Relaxed surfaces of Dy3Os (Pnma)

Miller indices refer to the conventional cell with roughly a = 7.4 Å, b = 9.0 Å, c = 6.3 Å. A slab's termination, or an adsorbate's site, needn't be the most stable one. Unless it was free, the lattice is the bulk crystal's, which may come from another functional.

A (010) slab (12 Dy and 4 Os atoms), relaxed in RPBE:
16
Lattice="6.4021 0 0 0 7.4601 0 0 0 23.3508" pbc="T T F"
Dy 1.131 2.503 7.771
Dy 2.07 6.233 7.771
Dy 4.154 3.411 9.253
Dy 5.45 7.141 9.253
Os 2.806 0.897 9.434
Os 0.395 4.627 9.434
Dy 1.054 2.425 11.144
Dy 2.147 6.155 11.144
Dy 4.256 1.305 12.206
Dy 5.348 5.035 12.206
Os 6.007 2.834 13.916
Os 3.596 6.564 13.916
Dy 0.953 0.319 14.098
Dy 2.248 4.049 14.098
Dy 4.333 1.227 15.58
Dy 5.271 4.957 15.58

A (010) slab with H added as an adsorbate (12 Dy, 1 H and 4 Os atoms), relaxed in RPBE with the first 10 atoms held:
17
Lattice="6.4021 0 0 0 7.4601 0 0 0 23.3508" pbc="T T F"
Dy 1.131 2.503 6.521
Dy 2.07 6.233 6.521
Dy 4.154 3.411 8.003
Dy 5.45 7.141 8.003
Os 2.806 0.897 8.184
Os 0.395 4.627 8.184
Dy 1.054 2.425 9.894
Dy 2.147 6.155 9.894
Dy 4.256 1.305 10.956
Dy 5.348 5.035 10.956
Os 6.081 2.829 12.603
Os 3.576 6.569 12.642
Dy 0.958 0.311 12.854
Dy 2.253 4.053 12.973
Dy 4.319 1.349 14.302
Dy 5.155 4.898 14.338
H 3.451 3.482 14.864

A (010) slab with H added as an adsorbate (12 Dy, 1 H and 4 Os atoms), relaxed in RPBE with the first 10 atoms held:
17
Lattice="6.4021 0 0 0 7.4601 0 0 0 23.3508" pbc="T T F"
Dy 1.131 2.503 6.521
Dy 2.07 6.233 6.521
Dy 4.154 3.411 8.003
Dy 5.45 7.141 8.003
Os 2.806 0.897 8.184
Os 0.395 4.627 8.184
Dy 1.054 2.425 9.894
Dy 2.147 6.155 9.894
Dy 4.256 1.305 10.956
Dy 5.348 5.035 10.956
Os 3.602 6.581 12.648
Dy 0.888 0.279 12.835
Dy 2.298 4.042 12.798
Os 5.957 2.835 12.886
H 0.929 2.41 13.88
Dy 4.227 1.235 14.354
Dy 5.226 5.007 14.375
